Relaxed crystal structures

CaMo2O7 (P21), relaxed in r2SCANh:
{"group": "P2_1", "cell": {"a": 6.983, "b": 7.324, "c": 7.352, "beta": 100.95}, "sites": [["Ca", "2a", 0.1274, 0, 0.0395], ["Mo", "2a", 0.2433, 0.1074, 0.5651], ["Mo", "2a", 0.3537, 0.5092, 0.0881], ["O", "2a", 0.1033, 0.0442, 0.7267], ["O", "2a", 0.1709, 0.9962, 0.3538], ["O", "2a", 0.1869, 0.6839, 0.0135], ["O", "2a", 0.2059, 0.3166, 0.0663], ["O", "2a", 0.2279, 0.3354, 0.5329], ["O", "2a", 0.4775, 0.991, 0.0538], ["O", "2a", 0.4927, 0.5472, 0.3244]]}

Li2TiMoO6 (R3), relaxed in r2SCANh:
{"group": "R3", "cell": {"a": 5.036, "c": 13.572}, "sites": [["Mo", "3a", 0, 0, 0.002], ["Ti", "3a", 0, 0, 0.5067], ["Li", "3a", 0, 0, 0.2771], ["Li", "3a", 0, 0, 0.7916], ["O", "9b", 0.0449, 0.3334, 0.0634], ["O", "9b", 0.6544, 0.9492, 0.5655]]}

Li2TiMoO6 (R3), relaxed in r2SCANh:
{"group": "R3", "cell": {"a": 5.051, "c": 14.097}, "sites": [["Mo", "3a", 0, 0, 0.145], ["Ti", "3a", 0, 0, 0.8578], ["Li", "3a", 0, 0, 0.3489], ["Li", "3a", 0, 0, 0.634], ["O", "9b", 0.3148, 0.0275, 0.2432], ["O", "9b", 0.6714, 0.9656, 0.7565]]}

ZnTiMoO6 (P3), relaxed in r2SCANh:
{"group": "P3", "cell": {"a": 5.022, "c": 4.489}, "sites": [["Zn", "1a", 0, 0, 0.99], ["Mo", "1b", "1/3", "2/3", 0.4661], ["Ti", "1c", "2/3", "1/3", 0.5901], ["O", "3d", 0.3497, 0.9963, 0.292], ["O", "3d", 0.6427, 0.9902, 0.7573]]}

CdTiMoO6 (P3), relaxed in r2SCANh:
{"group": "P3", "cell": {"a": 5.108, "c": 4.796}, "sites": [["Cd", "1a", 0, 0, 0], ["Mo", "1b", "1/3", "2/3", 0.4713], ["Ti", "1c", "2/3", "1/3", 0.5766], ["O", "3d", 0.3617, 0.9954, 0.3014], ["O", "3d", 0.624, 0.9901, 0.7409]]}

MgTiMoO6 (P3), relaxed in r2SCANh:
{"group": "P3", "cell": {"a": 5.017, "c": 4.518}, "sites": [["Mg", "1a", 0, 0, 0], ["Mo", "1b", "1/3", "2/3", 0.4654], ["Ti", "1c", "2/3", "1/3", 0.587], ["O", "3d", 0.3485, 0.9954, 0.2892], ["O", "3d", 0.6429, 0.9901, 0.7521]]}

MgTiMoO6 (R3), relaxed in r2SCANh:
{"group": "R3", "cell": {"a": 5.104, "c": 13.672}, "sites": [["Mo", "3a", 0, 0, 0.004], ["Ti", "3a", 0, 0, 0.5116], ["Mg", "3a", 0, 0, 0.2884], ["O", "9b", 0.0812, 0.3391, 0.0652], ["O", "9b", 0.6647, 0.9618, 0.5722]]}

ZnTiMoO6 (R3), relaxed in r2SCANh:
{"group": "R3", "cell": {"a": 5.065, "c": 14.144}, "sites": [["Mo", "3a", 0, 0, 0.147], ["Ti", "3a", 0, 0, 0.8584], ["Zn", "3a", 0, 0, 0.6414], ["O", "9b", 0.3203, 0.0125, 0.2418], ["O", "9b", 0.6752, 0.9418, 0.7561]]}

PbTiMoO6 (P3), relaxed in r2SCANh:
{"group": "P3", "cell": {"a": 5.166, "c": 5.388}, "sites": [["Pb", "1a", 0, 0, 0], ["Mo", "1b", "1/3", "2/3", 0.494], ["Ti", "1c", "2/3", "1/3", 0.587], ["O", "3d", 0.3842, 0.9976, 0.3408], ["O", "3d", 0.6138, 0.9913, 0.7415]]}

ZnTiMoO6 (R3), relaxed in r2SCANh:
{"group": "R3", "cell": {"a": 5.092, "c": 14.307}, "sites": [["Mo", "3a", 0, 0, 0.144], ["Ti", "3a", 0, 0, 0.8541], ["Zn", "3a", 0, 0, 0.348], ["O", "9b", 0.3129, 0.0578, 0.2418], ["O", "9b", 0.6636, 0.981, 0.7573]]}

MgTiMoO6 (P21212), relaxed in r2SCANh:
{"group": "P2_12_12", "cell": {"a": 4.954, "b": 13.819, "c": 5.647}, "sites": [["Mg", "2a", 0, 0, 0.8796], ["Mg", "2b", 0, 0.5, 0.4458], ["Mo", "4c", 0.5023, 0.1554, 0.0736], ["Ti", "4c", 0.0178, 0.168, 0.4333], ["O", "4c", 0.1957, 0.0923, 0.1261], ["O", "4c", 0.687, 0.1007, 0.3371], ["O", "4c", 0.6542, 0.0823, 0.8593], ["O", "4c", 0.1628, 0.0808, 0.6145], ["O", "4c", 0.3574, 0.2551, 0.8948], ["O", "4c", 0.8429, 0.2561, 0.63]]}

ZnTiMoO6 (R3), relaxed in r2SCANh:
{"group": "R3", "cell": {"a": 5.045, "c": 27.587}, "sites": [["Mo", "3a", 0, 0, 0.0753], ["Ti", "3a", "2/3", "1/3", 0.0989], ["Zn", "3a", "1/3", "2/3", 0.161], ["Mo", "3a", 0, 0, 0.2393], ["Ti", "3a", "2/3", "1/3", 0.2592], ["Zn", "3a", "1/3", "2/3", 0.3211], ["O", "9b", 0.3427, 0.2762, 0.0458], ["O", "9b", 0.32, 0.008, 0.1238], ["O", "9b", 0.3289, 0.3125, 0.2113], ["O", "9b", 0.3237, 0.0187, 0.2869]]}

ZnTiMoO6 (P21212), relaxed in r2SCANh:
{"group": "P2_12_12", "cell": {"a": 4.937, "b": 13.83, "c": 5.676}, "sites": [["Zn", "2a", 0, 0, 0.874], ["Zn", "2b", 0, 0.5, 0.4575], ["Mo", "4c", 0.5035, 0.1561, 0.0736], ["Ti", "4c", 0.0192, 0.1681, 0.4319], ["O", "4c", 0.1964, 0.0926, 0.1268], ["O", "4c", 0.6897, 0.101, 0.3377], ["O", "4c", 0.6592, 0.0836, 0.8629], ["O", "4c", 0.1706, 0.0802, 0.6116], ["O", "4c", 0.3589, 0.2549, 0.8919], ["O", "4c", 0.8449, 0.2554, 0.6304]]}

ZnTiMoO6 (R3), relaxed in HSE06:
{"group": "R3", "cell": {"a": 5.072, "c": 14.311}, "sites": [["Mo", "3a", 0, 0, 0.147], ["Ti", "3a", 0, 0, 0.8574], ["Zn", "3a", 0, 0, 0.6399], ["O", "9b", 0.3209, 0.0141, 0.2405], ["O", "9b", 0.6738, 0.9379, 0.7567]]}
